Relaxed structures from a DFT study of SiH3N(CH3)2 adsorbed on Si-terminated PtSi(011) (axes b < a < c)

They can include metastable forms and reference structures, such as a clean host or a free molecule. Learned potentials proposed many of the starting structures, and made any amorphous part.

A slab (C2H9NPt48Si49), relaxed in rev-vdW-DF2 with the first 48 atoms held:
109
Lattice="13.2958 0 0 -5.9615 11.8844 0 0 0 25" pbc="T T F"
Si 6.135 1.099 6
Si 12.101 1.52 6
Si 1.321 4.07 6
Si 7.286 4.491 6
Si -3.494 7.041 6
Si 2.472 7.462 6
Si 4.988 10.012 6
Si -2.342 10.433 6
Pt 3.877 0.831 6.859
Pt 8.06 2.352 6.859
Pt -0.938 3.802 6.859
Pt 3.245 5.323 6.859
Pt 7.544 6.773 6.859
Pt -1.569 8.294 6.859
Pt 2.729 9.744 6.859
Pt 6.912 11.265 6.859
Pt 10.164 0.376 7.21
Pt 1.167 1.826 7.21
Pt 5.35 3.347 7.21
Pt 9.648 4.797 7.21
Pt 0.535 6.318 7.21
Pt 4.834 7.768 7.21
Pt -4.279 9.289 7.21
Pt 0.019 10.739 7.21
Si 7.906 0.108 8.069
Si 10.422 2.658 8.069
Si 3.091 3.079 8.069
Si 5.607 5.629 8.069
Si -1.723 6.051 8.069
Si 0.793 8.601 8.069
Si 6.758 9.022 8.069
Si -4.021 11.572 8.069
Si 4.608 0.151 9.099
Si 7.124 2.701 9.099
Si -0.206 3.122 9.099
Si 2.31 5.672 9.099
Si 8.275 6.093 9.099
Si -2.505 8.643 9.099
Si 3.461 9.065 9.099
Si 5.977 11.615 9.099
Pt 0.567 0.984 9.958
Pt 4.866 2.433 9.958
Pt 9.049 3.955 9.958
Pt 0.051 5.405 9.958
Pt 4.234 6.926 9.958
Pt 8.533 8.376 9.958
Pt -0.58 9.897 9.958
Pt 3.719 11.347 9.958
Pt 6.957 0.467 10.264
Pt 11.179 1.971 10.264
Pt 2.128 3.45 10.274
Pt 6.361 4.937 10.271
Pt -2.672 6.414 10.268
Pt 1.548 7.91 10.265
Pt 5.805 9.386 10.26
Pt -3.266 10.88 10.261
Si 2.838 1.301 11.087
Si 8.95 1.637 11.128
Si -1.967 4.269 11.128
Si 4.115 4.634 11.107
Si 6.515 7.244 11.118
Si -0.68 7.577 11.123
Si 1.701 10.209 11.124
Si 7.795 10.556 11.115
Si -0.417 1.221 12.299
Si 5.569 1.615 12.265
Si 8.056 4.188 12.286
Si 0.732 4.607 12.288
Si 3.235 7.179 12.282
Si 9.204 7.575 12.289
Si -1.565 10.122 12.282
Si 4.381 10.569 12.29
Pt 5.714 3.923 13.037
Pt 10.036 5.392 13.046
Pt 5.219 8.383 13.034
Pt -3.893 9.886 13.026
Pt 10.547 0.988 13.051
Pt 1.557 2.425 13.104
Pt 0.919 6.916 13.051
Pt 0.396 11.336 13.066
Pt 3.573 0.428 13.174
Pt 7.847 1.897 13.22
Pt -1.215 3.396 13.209
Pt 3.035 4.894 13.223
Pt 7.24 6.354 13.194
Pt -1.786 7.833 13.203
Pt 2.428 9.343 13.207
Pt 6.691 10.806 13.194
Si 3.828 2.723 14.044
Si 4.961 6.158 14.147
Si 1.283 0.135 14.162
Si 9.795 3.146 14.171
Si -0.986 5.685 14.182
Si 7.491 8.656 14.169
Si 0.151 9.069 14.181
Si 2.682 11.629 14.186
H 5.215 0.811 15.966
N 4.035 2.59 16.008
H 6.102 3.121 16.012
H 3.46 0.528 16.141
H 4.987 4.493 16.263
C 4.293 1.175 16.444
H 1.372 2.305 16.382
H 2.308 4.621 16.401
C 5.171 3.437 16.504
Si 2.473 3.204 16.797
H 4.408 1.154 17.539
H 5.26 3.313 17.594
H 2.783 3.062 18.25

A slab (C2H9NPt48Si49), relaxed in rev-vdW-DF2 with the first 48 atoms held:
109
Lattice="13.2958 0 0 -5.9615 11.8844 0 0 0 25" pbc="T T F"
Si 6.135 1.099 6
Si 12.101 1.52 6
Si 1.321 4.07 6
Si 7.286 4.491 6
Si -3.494 7.041 6
Si 2.472 7.462 6
Si 4.988 10.012 6
Si -2.342 10.433 6
Pt 3.877 0.831 6.859
Pt 8.06 2.352 6.859
Pt -0.938 3.802 6.859
Pt 3.245 5.323 6.859
Pt 7.544 6.773 6.859
Pt -1.569 8.294 6.859
Pt 2.729 9.744 6.859
Pt 6.912 11.265 6.859
Pt 10.164 0.376 7.21
Pt 1.167 1.826 7.21
Pt 5.35 3.347 7.21
Pt 9.648 4.797 7.21
Pt 0.535 6.318 7.21
Pt 4.834 7.768 7.21
Pt -4.279 9.289 7.21
Pt 0.019 10.739 7.21
Si 7.906 0.108 8.069
Si 10.422 2.658 8.069
Si 3.091 3.079 8.069
Si 5.607 5.629 8.069
Si -1.723 6.051 8.069
Si 0.793 8.601 8.069
Si 6.758 9.022 8.069
Si -4.021 11.572 8.069
Si 4.608 0.151 9.099
Si 7.124 2.701 9.099
Si -0.206 3.122 9.099
Si 2.31 5.672 9.099
Si 8.275 6.093 9.099
Si -2.505 8.643 9.099
Si 3.461 9.065 9.099
Si 5.977 11.615 9.099
Pt 0.567 0.984 9.958
Pt 4.866 2.433 9.958
Pt 9.049 3.955 9.958
Pt 0.051 5.405 9.958
Pt 4.234 6.926 9.958
Pt 8.533 8.376 9.958
Pt -0.58 9.897 9.958
Pt 3.719 11.347 9.958
Pt 6.956 0.472 10.268
Pt 11.177 1.967 10.265
Pt 2.138 3.444 10.26
Pt 6.363 4.938 10.261
Pt -2.672 6.409 10.264
Pt 1.55 7.913 10.264
Pt 5.795 9.393 10.274
Pt -3.268 10.879 10.271
Si 2.848 1.302 11.118
Si 8.949 1.634 11.123
Si -1.967 4.267 11.124
Si 4.127 4.613 11.115
Si 6.505 7.243 11.087
Si -0.679 7.579 11.128
Si 1.7 10.211 11.128
Si 7.782 10.576 11.106
Si -0.432 1.237 12.282
Si 5.537 1.633 12.289
Si 8.063 4.179 12.282
Si 0.714 4.627 12.291
Si 3.25 7.164 12.299
Si 9.237 7.557 12.265
Si -1.573 10.131 12.286
Si 4.399 10.549 12.288
Pt 1.552 2.441 13.034
Pt 5.736 3.944 13.027
Pt -3.915 9.865 13.036
Pt 0.407 11.334 13.046
Pt 10.548 0.974 13.051
Pt 10.025 5.393 13.066
Pt 0.918 6.931 13.051
Pt 5.224 8.367 13.104
Pt 3.573 0.412 13.194
Pt 7.843 1.891 13.203
Pt -1.239 3.401 13.208
Pt 3.024 4.864 13.194
Pt 7.241 6.37 13.173
Pt -1.782 7.839 13.22
Pt 2.452 9.338 13.208
Pt 6.702 10.837 13.223
Si 7.496 8.665 14.043
Si 1.294 0.215 14.148
Si 3.824 2.714 14.169
Si 9.78 3.126 14.181
Si -0.985 5.687 14.187
Si 4.95 6.077 14.163
Si 0.166 9.088 14.171
Si 2.682 11.627 14.183
H 8.86 6.742 15.968
N 7.702 8.535 16.007
H -3.52 9.04 16.01
H 7.102 6.481 16.146
H -4.618 10.427 16.255
C 7.944 7.118 16.447
H 5.037 8.277 16.378
H 5.994 10.584 16.395
C -4.447 9.369 16.5
Si 6.146 9.166 16.793
H 8.059 7.098 17.541
H -4.36 9.249 17.591
H 6.454 9.023 18.247

A slab (C2H9NPt48Si49), relaxed in rev-vdW-DF2 with the first 48 atoms held:
109
Lattice="13.2958 0 0 -5.9615 11.8844 0 0 0 25" pbc="T T F"
Si 6.135 1.099 6
Si 12.101 1.52 6
Si 1.321 4.07 6
Si 7.286 4.491 6
Si -3.494 7.041 6
Si 2.472 7.462 6
Si 4.988 10.012 6
Si -2.342 10.433 6
Pt 3.877 0.831 6.859
Pt 8.06 2.352 6.859
Pt -0.938 3.802 6.859
Pt 3.245 5.323 6.859
Pt 7.544 6.773 6.859
Pt -1.569 8.294 6.859
Pt 2.729 9.744 6.859
Pt 6.912 11.265 6.859
Pt 10.164 0.376 7.21
Pt 1.167 1.826 7.21
Pt 5.35 3.347 7.21
Pt 9.648 4.797 7.21
Pt 0.535 6.318 7.21
Pt 4.834 7.768 7.21
Pt -4.279 9.289 7.21
Pt 0.019 10.739 7.21
Si 7.906 0.108 8.069
Si 10.422 2.658 8.069
Si 3.091 3.079 8.069
Si 5.607 5.629 8.069
Si -1.723 6.051 8.069
Si 0.793 8.601 8.069
Si 6.758 9.022 8.069
Si -4.021 11.572 8.069
Si 4.608 0.151 9.099
Si 7.124 2.701 9.099
Si -0.206 3.122 9.099
Si 2.31 5.672 9.099
Si 8.275 6.093 9.099
Si -2.505 8.643 9.099
Si 3.461 9.065 9.099
Si 5.977 11.615 9.099
Pt 0.567 0.984 9.958
Pt 4.866 2.433 9.958
Pt 9.049 3.955 9.958
Pt 0.051 5.405 9.958
Pt 4.234 6.926 9.958
Pt 8.533 8.376 9.958
Pt -0.58 9.897 9.958
Pt 3.719 11.347 9.958
Pt 6.948 0.471 10.276
Pt 11.174 1.97 10.259
Pt 2.136 3.449 10.263
Pt 6.359 4.943 10.268
Pt -2.678 6.419 10.265
Pt 1.555 7.907 10.271
Pt 5.801 9.386 10.265
Pt -3.275 10.884 10.259
Si 2.84 1.305 11.123
Si 8.942 1.643 11.119
Si -1.967 4.272 11.115
Si 4.125 4.612 11.127
Si 6.505 7.246 11.124
Si -0.683 7.579 11.098
Si 1.721 10.212 11.11
Si 7.788 10.555 11.12
Si -0.424 1.225 12.289
Si 5.524 1.647 12.287
Si 8.036 4.193 12.289
Si 0.708 4.629 12.296
Si 3.219 7.176 12.288
Si 9.181 7.588 12.284
Si -1.62 10.155 12.269
Si 4.394 10.563 12.281
Pt 10.544 0.993 13.032
Pt 1.545 2.441 13.047
Pt 5.712 3.957 13.046
Pt 10.015 5.406 13.028
Pt -3.918 9.891 13.041
Pt 0.896 6.933 13.088
Pt 5.2 8.376 13.054
Pt 0.369 11.321 13.061
Pt 3.566 0.438 13.213
Pt 7.823 1.891 13.197
Pt -1.244 3.395 13.192
Pt 3.011 4.889 13.208
Pt 7.234 6.369 13.201
Pt -1.792 7.843 13.198
Pt 2.442 9.363 13.224
Pt 6.691 10.814 13.207
Si 0.15 9.09 14.061
Si 2.71 11.648 14.139
Si 1.283 0.185 14.175
Si 3.812 2.735 14.171
Si 9.772 3.148 14.168
Si -1.018 5.66 14.169
Si 4.955 6.122 14.175
Si 7.47 8.656 14.184
H -2.551 10.184 15.941
N -0.069 9.181 16.024
H -0.112 11.317 16.105
H -2.355 7.698 16.185
H 0.36 7.098 16.273
H 1.502 10.588 16.336
H 1.78 8.176 16.368
C 0.723 8.065 16.647
Si -1.842 9.037 16.552
C 0.432 10.486 16.571
H 0.614 8.112 17.741
H 0.295 10.499 17.663
H -1.723 9.181 18.034

A slab (C2H9NPt48Si49), relaxed in rev-vdW-DF2 with the first 48 atoms held:
109
Lattice="13.2958 0 0 -5.9615 11.8844 0 0 0 25" pbc="T T F"
Si 6.135 1.099 6
Si 12.101 1.52 6
Si 1.321 4.07 6
Si 7.286 4.491 6
Si -3.494 7.041 6
Si 2.472 7.462 6
Si 4.988 10.012 6
Si -2.342 10.433 6
Pt 3.877 0.831 6.859
Pt 8.06 2.352 6.859
Pt -0.938 3.802 6.859
Pt 3.245 5.323 6.859
Pt 7.544 6.773 6.859
Pt -1.569 8.294 6.859
Pt 2.729 9.744 6.859
Pt 6.912 11.265 6.859
Pt 10.164 0.376 7.21
Pt 1.167 1.826 7.21
Pt 5.35 3.347 7.21
Pt 9.648 4.797 7.21
Pt 0.535 6.318 7.21
Pt 4.834 7.768 7.21
Pt -4.279 9.289 7.21
Pt 0.019 10.739 7.21
Si 7.906 0.108 8.069
Si 10.422 2.658 8.069
Si 3.091 3.079 8.069
Si 5.607 5.629 8.069
Si -1.723 6.051 8.069
Si 0.793 8.601 8.069
Si 6.758 9.022 8.069
Si -4.021 11.572 8.069
Si 4.608 0.151 9.099
Si 7.124 2.701 9.099
Si -0.206 3.122 9.099
Si 2.31 5.672 9.099
Si 8.275 6.093 9.099
Si -2.505 8.643 9.099
Si 3.461 9.065 9.099
Si 5.977 11.615 9.099
Pt 0.567 0.984 9.958
Pt 4.866 2.433 9.958
Pt 9.049 3.955 9.958
Pt 0.051 5.405 9.958
Pt 4.234 6.926 9.958
Pt 8.533 8.376 9.958
Pt -0.58 9.897 9.958
Pt 3.719 11.347 9.958
Pt 6.944 0.478 10.271
Pt 11.174 1.965 10.277
Pt 2.141 3.443 10.268
Pt 6.362 4.937 10.265
Pt -2.676 6.414 10.259
Pt 1.55 7.912 10.265
Pt 5.809 9.381 10.259
Pt -3.263 10.884 10.263
Si 2.846 1.299 11.127
Si 8.93 1.66 11.11
Si -1.967 4.273 11.119
Si 4.133 4.607 11.124
Si 6.516 7.237 11.12
Si -0.688 7.585 11.115
Si 1.692 10.215 11.097
Si 7.801 10.552 11.123
Si -0.431 1.219 12.288
Si 5.545 1.639 12.288
Si 8.045 4.207 12.281
Si 0.718 4.607 12.289
Si 3.24 7.152 12.284
Si 9.192 7.598 12.289
Si -1.568 10.136 12.296
Si 4.416 10.533 12.269
Pt 1.55 2.423 13.046
Pt 10.029 5.413 13.032
Pt 0.915 6.919 13.028
Pt 5.209 8.361 13.041
Pt -3.899 9.903 13.047
Pt 10.527 0.949 13.061
Pt 5.729 3.947 13.054
Pt 0.407 11.337 13.087
Pt 3.594 0.427 13.208
Pt 7.847 1.923 13.224
Pt -1.244 3.384 13.197
Pt 3.023 4.865 13.201
Pt 7.239 6.372 13.207
Pt -1.796 7.838 13.192
Pt 2.426 9.343 13.197
Pt 6.7 10.812 13.213
Si 9.77 3.188 14.139
Si 2.669 11.637 14.06
Si 1.309 0.177 14.171
Si 3.824 2.717 14.175
Si -0.994 5.689 14.168
Si 4.961 6.102 14.184
Si 7.498 8.657 14.175
Si 0.127 9.056 14.168
H 4.856 9.713 15.945
N 2.847 11.481 16.024
H 10.738 0.513 16.103
H 2.546 8.772 16.17
H 9.365 1.631 16.338
H 0.792 10.932 16.273
H 7.082 0.801 16.362
Si 3.509 9.829 16.549
C 9.751 0.628 16.571
C 1.494 11.691 16.644
H 9.826 0.51 17.663
H 1.585 11.619 17.739
H 3.574 9.994 18.032
